Relaxed point defects in Y2Ti3O8Cl2 (Pbcn)

Each is one defect in a periodic cell, named by the atoms that it adds and removes. Nearby atoms may have rearranged, and its site needn't be the most stable one. Unless it was free, the lattice is the bulk crystal's, which may come from another functional.

One O vacancy (Cl16O63Ti24Y16, charge +2), loosely relaxed in r2SCAN:
119
Lattice="0 0 -9.8684 0 -11.2032 0 -14.9211 0 0" pbc="T T T"
Cl -8.633 -6.717 -9.856
Y -12.397 -9.732 -9.761
Cl -13.639 -1.128 -9.762
Y -9.944 -4.079 -9.724
O -6.325 -0.525 -9.581
O -6.228 -9.061 -9.547
O -1.138 -6.093 -9.515
O -1.229 -3.45 -9.53
Ti -12.493 -6.537 -9.17
Ti -9.859 -0.916 -9.245
O -3.934 -10.837 -9.016
O -3.528 -5.221 -8.982
Ti -7.414 -10.144 -8.673
O -3.325 -7.913 -8.688
Ti -0.069 -4.524 -8.672
O -4.14 -2.323 -8.686
O -11.55 -7.954 -8.646
O -10.764 -2.333 -8.586
O -10.973 -10.854 -8.282
Ti -5.031 -0.911 -8.055
Ti -2.457 -6.515 -8.011
O -11.382 -5.405 -7.982
O -8.651 -9.087 -7.794
O -13.81 -6.126 -7.687
O -13.702 -3.427 -7.732
O -8.588 -0.523 -7.717
Y -2.524 -9.717 -7.539
Y -9.801 -7.213 -7.487
Cl -6.23 -6.724 -7.5
Y -4.963 -4.085 -7.531
Cl -1.256 -1.112 -7.516
Cl -13.651 -10.113 -7.309
Cl -8.674 -4.472 -7.338
Y -12.342 -1.468 -7.27
O -6.321 -10.691 -7.113
O -1.227 -7.755 -7.058
O -1.122 -5.085 -7.078
O -6.232 -2.145 -7.064
Ti -9.854 -10.295 -6.777
Ti -12.676 -4.596 -6.789
O -3.523 -5.977 -6.511
O -3.937 -0.369 -6.543
O -4.134 -8.887 -6.225
O -10.746 -8.849 -6.191
Ti -0.009 -6.725 -6.186
O -3.316 -3.29 -6.214
Ti -7.432 -1.072 -6.191
O -11.566 -3.401 -6.077
O -10.967 -0.35 -5.808
Ti -5.039 -10.288 -5.586
Ti -2.419 -4.683 -5.574
O -8.588 -10.655 -5.252
O -13.681 -7.769 -5.286
O -8.662 -2.102 -5.27
O -13.653 -5.18 -5.209
Y -4.927 -7.123 -5.061
Y -2.531 -1.481 -5.071
Cl -1.241 -10.107 -5.049
Cl -6.251 -4.535 -5.047
Y -12.368 -9.709 -4.852
Cl -9.074 -6.559 -4.93
Y -9.858 -3.934 -4.771
Cl -13.636 -1.133 -4.837
O -6.241 -9.032 -4.618
O -1.078 -6.095 -4.604
O -1.196 -3.439 -4.596
O -6.328 -0.491 -4.644
Ti -9.846 -0.834 -4.278
O -3.938 -10.824 -4.076
O -3.496 -5.216 -4.052
Ti -12.74 -6.608 -4.038
O -3.285 -7.911 -3.763
O -4.155 -2.312 -3.77
Ti -7.447 -10.074 -3.706
Ti -0.067 -4.488 -3.66
O -11.647 -7.955 -3.63
O -10.738 -2.263 -3.635
O -11.493 -5.29 -3.425
O -10.963 -10.787 -3.346
Ti -2.406 -6.512 -3.104
Ti -5.054 -0.904 -3.132
O -8.685 -9.015 -2.836
O -13.701 -3.495 -2.782
O -8.578 -0.48 -2.783
Y -2.514 -9.709 -2.605
Cl -6.222 -6.7 -2.62
O -13.838 -6.2 -2.645
Y -4.959 -4.083 -2.62
Cl -1.25 -1.114 -2.58
Cl -13.664 -10.104 -2.377
Y -10.017 -7.109 -2.358
Y -12.389 -1.486 -2.353
Cl -8.742 -4.529 -2.344
O -6.325 -10.677 -2.176
O -6.253 -2.148 -2.157
O -1.235 -7.749 -2.08
O -1.132 -5.07 -2.144
Ti -9.848 -10.271 -1.822
Ti -12.503 -4.664 -1.791
O -3.518 -5.985 -1.591
O -3.941 -0.379 -1.616
O -4.14 -8.887 -1.302
O -3.338 -3.283 -1.29
O -10.77 -8.876 -1.189
O -11.577 -3.282 -1.194
Ti -7.451 -1.097 -1.25
Ti -0.052 -6.75 -1.114
O -10.965 -0.368 -0.89
O -11.383 -5.926 -0.79
Ti -5.034 -10.297 -0.67
Ti -2.47 -4.687 -0.643
O -8.684 -2.158 -0.369
O -8.584 -10.7 -0.318
O -13.779 -5.083 -0.266
O -13.722 -7.766 -0.249
Cl -1.244 -10.111 -0.112
Y -4.957 -7.119 -0.145
Cl -6.197 -4.497 -0.124
Y -2.535 -1.485 -0.139

One O vacancy (Cl16O63Ti24Y16, charge +1, atomic moments summing to 0.9 μB), relaxed in r2SCAN:
119
Lattice="0 0 -9.8684 0 -11.2032 0 -14.9211 0 0" pbc="T T T"
Cl -8.627 -6.732 -9.854
Y -12.402 -9.718 -9.758
Cl -13.637 -1.125 -9.755
Y -9.96 -4.093 -9.725
O -1.264 -3.43 -9.551
O -6.326 -0.523 -9.578
O -6.229 -9.063 -9.543
O -1.154 -6.09 -9.529
Ti -12.5 -6.534 -9.178
Ti -9.86 -0.915 -9.249
O -3.939 -10.833 -9.009
O -3.537 -5.224 -8.988
Ti -7.417 -10.143 -8.671
O -3.323 -7.911 -8.682
Ti -0.08 -4.519 -8.678
O -4.143 -2.322 -8.686
O -11.548 -7.96 -8.642
O -10.759 -2.332 -8.585
O -10.968 -10.852 -8.284
Ti -2.439 -6.504 -8.015
O -11.359 -5.417 -7.98
Ti -5.031 -0.911 -8.049
O -8.652 -9.088 -7.793
O -13.808 -6.118 -7.686
O -13.668 -3.415 -7.713
O -8.586 -0.525 -7.718
Y -2.518 -9.705 -7.539
Y -9.814 -7.209 -7.493
Cl -6.231 -6.732 -7.5
Y -4.955 -4.095 -7.527
Cl -1.26 -1.112 -7.517
Cl -13.646 -10.115 -7.306
Cl -8.673 -4.466 -7.35
Y -12.347 -1.488 -7.265
O -6.323 -10.691 -7.11
O -1.232 -7.758 -7.059
O -6.232 -2.144 -7.06
O -1.136 -5.101 -7.048
Ti -9.854 -10.296 -6.78
Ti -12.665 -4.594 -6.793
O -3.542 -5.968 -6.52
O -3.942 -0.37 -6.537
O -10.746 -8.853 -6.186
O -4.133 -8.886 -6.221
Ti -0.008 -6.714 -6.184
O -3.319 -3.29 -6.215
Ti -7.434 -1.073 -6.19
O -11.547 -3.397 -6.07
O -10.963 -0.353 -5.81
Ti -5.04 -10.286 -5.581
Ti -2.415 -4.692 -5.577
O -8.586 -10.655 -5.252
O -13.674 -7.771 -5.29
O -8.659 -2.102 -5.267
O -13.653 -5.181 -5.209
Y -4.922 -7.109 -5.058
Y -2.524 -1.493 -5.074
Cl -1.246 -10.105 -5.049
Cl -9.061 -6.591 -4.952
Cl -6.251 -4.523 -5.044
Y -12.376 -9.703 -4.847
Y -9.86 -3.941 -4.766
Cl -13.631 -1.133 -4.835
O -6.243 -9.033 -4.616
O -1.091 -6.095 -4.602
O -1.211 -3.434 -4.595
O -6.328 -0.492 -4.642
Ti -9.847 -0.837 -4.28
O -3.944 -10.821 -4.071
O -3.511 -5.229 -4.055
Ti -12.738 -6.599 -4.043
O -3.291 -7.914 -3.761
O -4.157 -2.312 -3.771
Ti -7.448 -10.074 -3.706
Ti -0.059 -4.481 -3.665
O -11.643 -7.957 -3.632
O -10.737 -2.262 -3.63
O -10.958 -10.784 -3.35
O -11.47 -5.303 -3.44
Ti -2.401 -6.509 -3.1
Ti -5.055 -0.906 -3.128
O -8.684 -9.016 -2.839
O -13.69 -3.484 -2.781
O -8.577 -0.479 -2.783
O -13.842 -6.189 -2.659
Y -2.506 -9.701 -2.607
Cl -6.22 -6.708 -2.606
Y -4.958 -4.097 -2.622
Cl -1.257 -1.112 -2.581
Cl -13.659 -10.102 -2.378
Y -10.025 -7.093 -2.36
Cl -8.744 -4.521 -2.345
Y -12.396 -1.5 -2.346
O -6.326 -10.676 -2.174
O -6.257 -2.147 -2.155
O -1.245 -7.758 -2.087
O -1.145 -5.078 -2.143
Ti -9.851 -10.268 -1.826
Ti -12.517 -4.666 -1.774
O -3.529 -5.981 -1.594
O -3.947 -0.381 -1.612
O -4.137 -8.888 -1.298
O -3.353 -3.281 -1.299
O -10.769 -8.874 -1.192
O -11.575 -3.276 -1.188
Ti -7.454 -1.096 -1.249
Ti -0.052 -6.748 -1.121
O -10.96 -0.368 -0.893
O -11.353 -5.915 -0.791
Ti -5.033 -10.296 -0.665
Ti -2.46 -4.678 -0.646
O -8.682 -2.156 -0.37
O -8.583 -10.696 -0.319
O -13.707 -7.772 -0.256
O -13.764 -5.106 -0.279
Cl -1.248 -10.11 -0.111
Y -4.942 -7.111 -0.136
Cl -6.2 -4.497 -0.122
Y -2.526 -1.501 -0.141

One Cl vacancy (Cl15O64Ti24Y16, charge +1), loosely relaxed in r2SCAN:
119
Lattice="0 0 -9.8684 0 -11.2032 0 -14.9211 0 0" pbc="T T T"
Y -12.327 -9.683 -9.823
Cl -8.722 -6.713 -9.756
Y -9.977 -4.108 -9.742
O -1.12 -6.113 -9.572
Cl -13.641 -0.935 -9.602
O -6.349 -0.514 -9.564
O -6.259 -9.052 -9.524
O -1.204 -3.439 -9.524
Ti -12.528 -6.523 -9.238
Ti -9.874 -0.906 -9.229
O -3.97 -10.821 -9.003
O -3.499 -5.21 -8.997
O -3.323 -7.9 -8.694
O -4.147 -2.305 -8.686
Ti -7.469 -10.098 -8.626
O -11.671 -7.961 -8.56
Ti -0.004 -4.507 -8.638
O -10.736 -2.342 -8.587
O -11.399 -5.265 -8.276
O -11.087 -10.86 -8.223
Ti -2.404 -6.506 -8.049
Ti -5.064 -0.908 -8.049
O -8.72 -9.067 -7.739
O -13.787 -6.136 -7.714
O -13.675 -3.479 -7.747
O -8.629 -0.512 -7.706
Y -2.584 -9.685 -7.545
Cl -6.195 -6.694 -7.517
Y -4.924 -4.094 -7.533
Cl -1.237 -1.008 -7.512
Y -10.006 -7.127 -7.277
Cl -8.724 -4.52 -7.291
Y -12.311 -1.614 -7.254
O -6.356 -10.689 -7.096
O -1.196 -7.77 -7.097
O -1.115 -5.096 -7.103
O -6.257 -2.148 -7.07
Ti -9.897 -10.311 -6.753
Ti -12.513 -4.747 -6.768
O -3.498 -5.98 -6.531
O -3.963 -0.374 -6.535
O -4.176 -8.882 -6.225
Ti 0.001 -6.729 -6.167
O -3.291 -3.284 -6.234
Ti -7.464 -1.098 -6.173
O -10.824 -8.911 -6.118
O -11.596 -3.343 -6.104
O -11.409 -6.02 -5.806
O -10.969 -0.398 -5.778
Ti -5.063 -10.293 -5.576
Ti -2.393 -4.69 -5.584
O -13.672 -7.809 -5.325
O -8.682 -2.156 -5.271
O -8.606 -10.689 -5.238
O -13.785 -5.125 -5.246
Cl -1.269 -10.057 -5.084
Y -4.939 -7.098 -5.069
Y -2.529 -1.5 -5.077
Cl -6.195 -4.496 -5.047
Cl -13.695 -0.934 -4.967
Cl -8.721 -6.72 -4.836
Y -9.972 -4.114 -4.804
Y -12.324 -9.683 -4.689
O -6.248 -9.05 -4.592
O -1.12 -6.13 -4.639
O -1.198 -3.451 -4.605
O -6.342 -0.515 -4.635
Ti -12.519 -6.51 -4.295
Ti -9.853 -0.932 -4.285
O -3.953 -10.821 -4.069
O -3.496 -5.211 -4.068
O -3.321 -7.904 -3.755
O -4.142 -2.307 -3.759
Ti -7.453 -10.11 -3.714
Ti -14.918 -4.504 -3.703
O -11.617 -7.911 -3.605
O -10.793 -2.321 -3.646
O -11.411 -5.23 -3.351
O -10.962 -10.838 -3.314
Ti -2.408 -6.505 -3.117
Ti -5.05 -0.908 -3.111
O -8.671 -9.058 -2.811
O -13.789 -6.112 -2.78
O -13.687 -3.436 -2.834
O -8.589 -0.522 -2.766
Y -2.544 -9.686 -2.605
Cl -6.202 -6.691 -2.58
Y -4.92 -4.093 -2.603
Cl -1.249 -1.09 -2.59
Cl -8.721 -4.501 -2.355
Cl -13.677 -10.152 -2.338
Y -9.963 -7.099 -2.343
Y -12.38 -1.524 -2.322
O -6.339 -10.693 -2.166
O -1.119 -5.08 -2.171
O -1.215 -7.75 -2.141
O -6.24 -2.154 -2.132
Ti -9.82 -10.301 -1.829
Ti -12.515 -4.702 -1.826
O -3.504 -5.969 -1.597
O -3.953 -0.371 -1.599
O -4.166 -8.884 -1.292
O -3.3 -3.278 -1.288
O -10.74 -8.885 -1.192
Ti -0.006 -6.702 -1.243
O -11.633 -3.284 -1.163
Ti -7.449 -1.11 -1.232
O -11.407 -5.984 -0.879
O -10.982 -0.358 -0.862
Ti -5.069 -10.287 -0.65
Ti -2.401 -4.684 -0.644
O -13.694 -7.766 -0.372
O -8.604 -10.691 -0.295
O -13.785 -5.096 -0.309
O -8.697 -2.14 -0.349
Cl -1.279 -10.071 -0.107
Y -4.937 -7.098 -0.135
Cl -6.198 -4.495 -0.112
Y -2.537 -1.493 -0.133

One Y vacancy (Cl16O64Ti24Y15, charge -3), loosely relaxed in r2SCAN:
119
Lattice="0 0 -9.8684 0 -11.2032 0 -14.9211 0 0" pbc="T T T"
Cl -8.712 -6.678 -9.76
Cl -13.754 -1.284 -9.825
Y -10.026 -4.102 -9.742
O -1.168 -6.096 -9.573
O -6.296 -0.516 -9.552
O -6.222 -9.053 -9.515
O -1.27 -3.455 -9.509
Ti -12.505 -6.676 -9.245
Ti -9.894 -0.908 -9.234
O -3.935 -10.819 -8.978
O -3.54 -5.228 -9
O -3.314 -7.91 -8.688
Ti -14.895 -4.497 -8.67
O -4.133 -2.307 -8.681
Ti -7.453 -10.121 -8.612
O -10.774 -2.348 -8.609
O -11.537 -7.862 -8.479
O -11.453 -5.185 -8.324
O -10.903 -10.931 -8.208
Ti -2.401 -6.496 -8.046
Ti -5.047 -0.904 -8.025
O -8.637 -9.059 -7.72
O -13.812 -6.119 -7.733
O -13.742 -3.445 -7.725
O -8.517 -0.528 -7.679
Y -2.51 -9.687 -7.542
Cl -6.208 -6.7 -7.507
Y -4.923 -4.082 -7.533
Cl -1.266 -1.097 -7.506
Y -12.392 -1.424 -7.351
Y -9.971 -7.134 -7.254
Cl -8.73 -4.504 -7.287
Cl -13.577 -10.169 -7.238
O -6.291 -10.681 -7.08
O -1.232 -7.744 -7.071
O -1.152 -5.084 -7.107
O -6.217 -2.152 -7.051
Ti -9.872 -10.331 -6.763
Ti -12.493 -4.678 -6.833
O -3.528 -5.973 -6.535
O -3.931 -0.376 -6.513
O -4.138 -8.889 -6.22
Ti -14.907 -6.68 -6.197
O -11.607 -3.272 -6.162
O -3.319 -3.286 -6.222
O -10.714 -8.908 -6.076
Ti -7.467 -1.106 -6.144
O -11.411 -5.962 -5.827
O -10.959 -0.389 -5.766
Ti -5.049 -10.293 -5.552
Ti -2.401 -4.694 -5.579
O -13.716 -7.732 -5.305
O -13.812 -5.075 -5.264
O -8.669 -2.162 -5.253
O -8.559 -10.715 -5.218
Cl -1.285 -10.115 -5.067
Y -4.924 -7.118 -5.066
Y -2.528 -1.509 -5.062
Cl -6.202 -4.503 -5.047
Cl -13.653 -1.198 -4.853
Y -12.42 -9.721 -4.827
Cl -8.714 -6.677 -4.805
Y -10.048 -4.064 -4.811
O -6.229 -9.059 -4.585
O -1.152 -6.116 -4.643
O -1.234 -3.45 -4.611
O -6.295 -0.528 -4.619
Ti -12.522 -6.496 -4.32
Ti -9.878 -0.89 -4.245
O -3.53 -5.218 -4.073
O -3.934 -10.82 -4.041
O -3.327 -7.914 -3.757
O -4.142 -2.312 -3.751
Ti -7.476 -10.119 -3.671
O -11.622 -7.893 -3.681
Ti -14.902 -4.495 -3.716
O -10.788 -2.3 -3.639
O -11.434 -5.205 -3.361
O -10.979 -10.807 -3.323
Ti -2.407 -6.506 -3.116
Ti -5.05 -0.906 -3.09
O -8.656 -9.059 -2.811
O -13.82 -6.098 -2.806
O -13.723 -3.446 -2.811
O -8.553 -0.525 -2.758
Y -2.493 -9.684 -2.586
Cl -6.204 -6.7 -2.58
Y -4.925 -4.084 -2.599
Cl -1.288 -1.123 -2.601
Cl -13.742 -10.093 -2.484
Cl -8.732 -4.488 -2.373
Y -10.023 -7.13 -2.334
Y -12.415 -1.42 -2.283
O -6.3 -10.679 -2.15
O -1.17 -5.052 -2.185
O -1.265 -7.734 -2.143
O -6.221 -2.15 -2.121
Ti -12.527 -4.688 -1.816
Ti -9.932 -10.259 -1.745
O -3.535 -5.966 -1.603
O -3.937 -0.38 -1.575
O -4.136 -8.888 -1.283
O -3.332 -3.275 -1.28
O -10.701 -8.832 -1.194
Ti -0.007 -6.665 -1.247
O -11.602 -3.301 -1.209
Ti -7.475 -1.107 -1.212
O -11.434 -5.998 -0.896
O -10.837 -0.553 -0.933
Ti -5.047 -10.296 -0.628
Ti -2.415 -4.684 -0.645
O -13.797 -7.668 -0.361
O -8.565 -10.695 -0.273
O -13.835 -5.028 -0.334
O -8.592 -2.192 -0.298
Cl -1.261 -10.129 -0.122
Y -4.917 -7.113 -0.131
Cl -6.197 -4.505 -0.112
Y -2.505 -1.499 -0.122

One Y vacancy (Cl16O64Ti24Y15, charge -2, atomic moments summing to 0.8 μB), loosely relaxed in r2SCAN:
119
Lattice="0 0 -9.8684 0 -11.2032 0 -14.9211 0 0" pbc="T T T"
Cl -8.712 -6.69 -9.756
Cl -13.726 -1.233 -9.805
Y -10.009 -4.117 -9.746
O -1.165 -6.091 -9.576
O -6.303 -0.51 -9.553
O -6.227 -9.05 -9.515
O -1.255 -3.443 -9.514
Ti -12.513 -6.689 -9.248
Ti -9.887 -0.912 -9.233
O -3.939 -10.819 -8.987
O -3.534 -5.219 -9.003
O -3.319 -7.901 -8.694
Ti -14.899 -4.5 -8.673
O -4.133 -2.304 -8.682
Ti -7.451 -10.116 -8.613
O -10.753 -2.364 -8.606
O -11.569 -7.886 -8.459
O -11.444 -5.208 -8.324
O -10.924 -10.951 -8.187
Ti -2.404 -6.491 -8.049
Ti -5.049 -0.903 -8.028
O -8.647 -9.065 -7.72
O -13.808 -6.122 -7.735
O -13.721 -3.449 -7.745
O -8.528 -0.525 -7.674
Y -2.542 -9.674 -7.554
Cl -6.206 -6.697 -7.507
Y -4.924 -4.082 -7.537
Cl -1.248 -1.077 -7.507
Y -9.971 -7.136 -7.263
Cl -8.728 -4.509 -7.284
Y -12.342 -1.484 -7.333
Cl -13.603 -10.192 -7.247
O -6.297 -10.682 -7.08
O -1.228 -7.746 -7.078
O -1.145 -5.085 -7.108
O -6.22 -2.149 -7.052
Ti -9.862 -10.335 -6.76
Ti -12.489 -4.701 -6.838
O -3.526 -5.969 -6.538
O -3.93 -0.369 -6.522
O -4.147 -8.882 -6.22
Ti -14.91 -6.685 -6.195
O -11.607 -3.289 -6.15
O -3.314 -3.282 -6.229
O -10.714 -8.909 -6.077
Ti -7.463 -1.106 -6.142
O -11.408 -5.972 -5.825
O -10.972 -0.377 -5.745
Ti -5.053 -10.286 -5.555
Ti -2.399 -4.69 -5.583
O -13.703 -7.744 -5.314
O -13.806 -5.084 -5.265
O -8.676 -2.157 -5.253
O -8.567 -10.715 -5.214
Cl -1.268 -10.097 -5.083
Y -4.932 -7.11 -5.065
Y -2.542 -1.511 -5.068
Cl -6.203 -4.496 -5.046
Cl -13.674 -1.173 -4.869
Y -12.347 -9.695 -4.794
Cl -8.717 -6.685 -4.808
Y -10.033 -4.076 -4.808
O -6.233 -9.058 -4.583
O -1.148 -6.114 -4.646
O -1.226 -3.444 -4.615
O -6.298 -0.525 -4.619
Ti -12.524 -6.489 -4.319
Ti -9.866 -0.895 -4.238
O -3.926 -10.82 -4.053
O -3.527 -5.211 -4.076
O -3.331 -7.908 -3.76
O -4.142 -2.31 -3.75
Ti -7.475 -10.113 -3.666
O -11.629 -7.895 -3.663
Ti -14.905 -4.493 -3.718
O -10.784 -2.307 -3.638
O -11.431 -5.21 -3.359
O -10.995 -10.819 -3.3
Ti -2.412 -6.5 -3.121
Ti -5.05 -0.905 -3.093
O -8.667 -9.062 -2.804
O -13.819 -6.094 -2.808
O -13.709 -3.439 -2.826
O -8.56 -0.524 -2.756
Y -2.52 -9.672 -2.584
Cl -6.204 -6.695 -2.582
Y -4.924 -4.084 -2.596
Cl -1.276 -1.105 -2.603
Cl -13.787 -10.102 -2.5
Cl -8.73 -4.49 -2.371
Y -10.015 -7.129 -2.327
Y -12.383 -1.456 -2.28
O -6.306 -10.677 -2.151
O -1.163 -5.051 -2.187
O -1.265 -7.733 -2.148
O -6.221 -2.145 -2.122
Ti -12.529 -4.704 -1.813
Ti -9.933 -10.255 -1.731
O -3.532 -5.957 -1.605
O -3.935 -0.369 -1.584
O -4.146 -8.879 -1.283
O -3.324 -3.265 -1.284
O -10.721 -8.835 -1.191
Ti -0.016 -6.666 -1.249
O -11.611 -3.306 -1.194
Ti -7.473 -1.108 -1.211
O -11.437 -6.006 -0.894
O -10.841 -0.556 -0.919
Ti -5.053 -10.29 -0.632
Ti -2.414 -4.676 -0.648
O -13.796 -7.682 -0.377
O -8.573 -10.694 -0.266
O -13.833 -5.034 -0.336
O -8.595 -2.19 -0.297
Cl -1.263 -10.125 -0.121
Y -4.926 -7.101 -0.135
Cl -6.197 -4.5 -0.112
Y -2.519 -1.493 -0.125

One Ti vacancy (Cl16O64Ti23Y16, charge -4), loosely relaxed in r2SCAN:
119
Lattice="0 0 -9.8684 0 -11.2032 0 -14.9211 0 0" pbc="T T T"
Cl -8.712 -6.71 -9.76
Y -10.064 -4.122 -9.758
Y -12.389 -9.643 -9.722
O -1.228 -6.265 -9.677
O -1.304 -3.279 -9.695
Cl -13.632 -1.043 -9.746
O -6.337 -0.513 -9.563
O -6.251 -9.043 -9.529
Ti -12.62 -6.437 -9.188
Ti -9.859 -0.908 -9.237
O -3.987 -10.789 -8.974
O -3.452 -5.176 -8.967
O -4.165 -2.301 -8.677
Ti -7.461 -10.092 -8.633
O -11.61 -7.886 -8.633
O -3.311 -7.883 -8.638
O -10.751 -2.304 -8.591
O -10.933 -10.793 -8.294
O -11.466 -5.179 -8.302
Ti -2.296 -6.437 -8.085
Ti -5.059 -0.906 -8.033
O -8.67 -9.044 -7.733
O -8.583 -0.514 -7.705
O -13.691 -6.266 -7.593
O -13.62 -3.281 -7.581
Y -2.533 -9.638 -7.546
Cl -6.208 -6.706 -7.507
Y -4.853 -4.119 -7.51
Cl -1.288 -1.039 -7.521
Cl -13.634 -10.108 -7.279
Y -10.093 -7.067 -7.291
Cl -8.737 -4.511 -7.314
Y -12.386 -1.553 -7.235
O -6.338 -10.675 -7.092
O -1.184 -7.821 -7.097
O -6.253 -2.147 -7.056
O -1.174 -5.249 -6.967
Ti -9.866 -10.281 -6.767
Ti -12.701 -4.559 -6.837
O -3.57 -5.969 -6.53
O -3.979 -0.402 -6.506
O -4.148 -8.894 -6.203
Ti -0.004 -6.695 -6.228
O -3.272 -3.31 -6.226
Ti -7.463 -1.094 -6.167
O -10.789 -8.887 -6.134
O -11.551 -3.295 -6.093
O -11.386 -5.975 -5.805
O -10.946 -0.372 -5.804
Ti -5.051 -10.294 -5.561
Ti -2.374 -4.778 -5.575
O -8.673 -2.147 -5.279
O -8.582 -10.678 -5.238
O -13.707 -7.776 -5.222
O -13.805 -5.086 -5.237
Cl -1.274 -10.112 -5.058
Y -4.89 -7.08 -5.056
Y -2.515 -1.574 -5.095
Cl -6.21 -4.489 -5.036
Y -12.402 -9.662 -4.789
Cl -8.701 -6.728 -4.848
Y -10.057 -4.149 -4.835
Cl -13.639 -1.068 -4.786
O -6.249 -9.052 -4.592
O -1.143 -6.124 -4.57
O -1.226 -3.459 -4.574
O -6.335 -0.518 -4.624
Ti -12.502 -6.509 -4.37
Ti -9.869 -0.923 -4.295
O -3.966 -10.81 -4.05
O -3.548 -5.268 -4.062
O -4.154 -2.312 -3.77
Ti -7.46 -10.102 -3.699
O -11.586 -7.923 -3.663
O -3.335 -7.923 -3.736
Ti -0.002 -4.54 -3.703
O -10.763 -2.315 -3.629
O -10.953 -10.812 -3.35
O -11.373 -5.269 -3.338
Ti -5.05 -0.921 -3.105
Ti -2.42 -6.508 -3.03
O -8.672 -9.053 -2.803
O -13.778 -6.127 -2.829
O -13.693 -3.462 -2.828
O -8.585 -0.518 -2.776
Y -2.52 -9.661 -2.609
Cl -6.218 -6.724 -2.554
Y -4.86 -4.147 -2.562
Cl -1.28 -1.065 -2.616
Cl -8.711 -4.494 -2.362
Cl -13.643 -10.114 -2.34
Y -10.029 -7.082 -2.343
Y -12.405 -1.576 -2.305
O -6.339 -10.676 -2.162
O -1.216 -7.775 -2.174
O -1.114 -5.085 -2.167
O -6.247 -2.148 -2.127
Ti -9.87 -10.296 -1.837
Ti -12.549 -4.776 -1.827
O -3.536 -5.975 -1.595
O -3.976 -0.369 -1.595
O -4.134 -8.884 -1.264
O -3.362 -3.29 -1.31
O -10.775 -8.896 -1.195
Ti -14.913 -6.696 -1.176
O -11.644 -3.313 -1.175
Ti -7.455 -1.094 -1.235
O -11.351 -5.971 -0.869
O -10.943 -0.403 -0.892
Ti -5.056 -10.279 -0.631
Ti -2.219 -4.561 -0.567
O -13.746 -5.249 -0.434
O -8.667 -2.147 -0.35
O -8.583 -10.677 -0.307
O -13.735 -7.822 -0.306
Y -2.534 -1.543 -0.166
Cl -1.283 -10.103 -0.12
Y -4.829 -7.062 -0.108
Cl -6.184 -4.505 -0.083

One Ti vacancy (Cl16O64Ti23Y16, charge -3, atomic moments summing to 0.9 μB), loosely relaxed in r2SCAN:
119
Lattice="0 0 -9.8684 0 -11.2032 0 -14.9211 0 0" pbc="T T T"
Cl -8.705 -6.705 -9.759
Y -10.058 -4.118 -9.757
Y -12.389 -9.651 -9.725
O -1.234 -6.265 -9.676
O -1.318 -3.293 -9.674
Cl -13.64 -1.067 -9.736
O -6.336 -0.51 -9.564
O -6.248 -9.042 -9.526
Ti -12.616 -6.446 -9.192
Ti -9.857 -0.906 -9.237
O -3.98 -10.796 -8.98
O -3.459 -5.187 -8.978
O -4.166 -2.302 -8.683
Ti -7.461 -10.092 -8.633
O -11.607 -7.89 -8.634
O -3.315 -7.886 -8.636
O -10.749 -2.305 -8.586
O -10.939 -10.798 -8.289
O -11.459 -5.191 -8.292
Ti -2.302 -6.444 -8.079
Ti -5.062 -0.904 -8.032
O -8.672 -9.043 -7.735
O -8.583 -0.511 -7.705
O -13.686 -6.267 -7.593
O -13.602 -3.296 -7.597
Y -2.533 -9.646 -7.544
Cl -6.214 -6.701 -7.508
Y -4.861 -4.114 -7.512
Cl -1.28 -1.066 -7.534
Cl -13.638 -10.105 -7.275
Y -10.076 -7.077 -7.307
Cl -8.748 -4.506 -7.303
Y -12.372 -1.514 -7.248
O -6.337 -10.676 -7.093
O -1.181 -7.82 -7.099
O -6.252 -2.146 -7.057
O -1.172 -5.252 -6.965
Ti -9.863 -10.28 -6.765
Ti -12.687 -4.588 -6.829
O -3.569 -5.966 -6.536
O -3.973 -0.396 -6.512
O -4.147 -8.891 -6.204
Ti -0.002 -6.701 -6.231
O -3.273 -3.306 -6.23
Ti -7.465 -1.094 -6.167
O -10.787 -8.883 -6.134
O -11.577 -3.297 -6.095
O -11.374 -5.97 -5.798
O -10.949 -0.368 -5.802
Ti -5.053 -10.293 -5.562
Ti -2.376 -4.767 -5.578
O -8.679 -2.146 -5.28
O -8.583 -10.677 -5.237
O -13.704 -7.775 -5.221
O -13.797 -5.085 -5.236
Cl -1.274 -10.119 -5.059
Y -4.89 -7.078 -5.065
Y -2.518 -1.565 -5.091
Cl -6.212 -4.486 -5.038
Y -12.4 -9.671 -4.788
Cl -8.724 -6.716 -4.833
Y -10.053 -4.137 -4.822
Cl -13.639 -1.077 -4.798
O -6.249 -9.047 -4.594
O -1.136 -6.126 -4.573
O -1.225 -3.46 -4.575
O -6.335 -0.515 -4.626
Ti -12.518 -6.521 -4.343
Ti -9.866 -0.916 -4.292
O -3.965 -10.81 -4.053
O -3.543 -5.266 -4.064
O -4.153 -2.31 -3.768
Ti -7.461 -10.098 -3.699
O -11.589 -7.926 -3.661
O -3.331 -7.924 -3.738
Ti 0 -4.531 -3.702
O -10.765 -2.313 -3.632
O -10.955 -10.812 -3.347
O -11.377 -5.267 -3.336
Ti -2.4 -6.519 -3.058
Ti -5.054 -0.914 -3.109
O -8.671 -9.048 -2.801
O -13.784 -6.128 -2.826
O -13.695 -3.461 -2.825
O -8.584 -0.515 -2.775
Y -2.522 -9.669 -2.609
Cl -6.193 -6.711 -2.567
Y -4.868 -4.134 -2.581
Cl -1.282 -1.075 -2.602
Cl -8.71 -4.491 -2.361
Cl -13.647 -10.12 -2.344
Y -10.03 -7.081 -2.334
Y -12.402 -1.567 -2.308
O -6.337 -10.675 -2.162
O -1.219 -7.774 -2.174
O -1.122 -5.084 -2.165
O -6.242 -2.145 -2.126
Ti -9.868 -10.294 -1.836
Ti -12.545 -4.767 -1.823
O -3.546 -5.966 -1.602
O -3.973 -0.366 -1.598
O -4.135 -8.88 -1.264
O -3.336 -3.296 -1.31
O -10.774 -8.894 -1.194
Ti -14.915 -6.702 -1.171
O -11.644 -3.308 -1.171
Ti -7.455 -1.094 -1.234
O -11.352 -5.969 -0.864
O -10.947 -0.398 -0.888
Ti -5.058 -10.278 -0.634
Ti -2.231 -4.588 -0.572
O -13.748 -5.252 -0.434
O -8.583 -10.677 -0.306
O -13.739 -7.822 -0.303
O -8.668 -2.147 -0.35
Y -2.548 -1.508 -0.154
Cl -1.282 -10.103 -0.123
Y -4.847 -7.073 -0.091
Cl -6.172 -4.5 -0.097
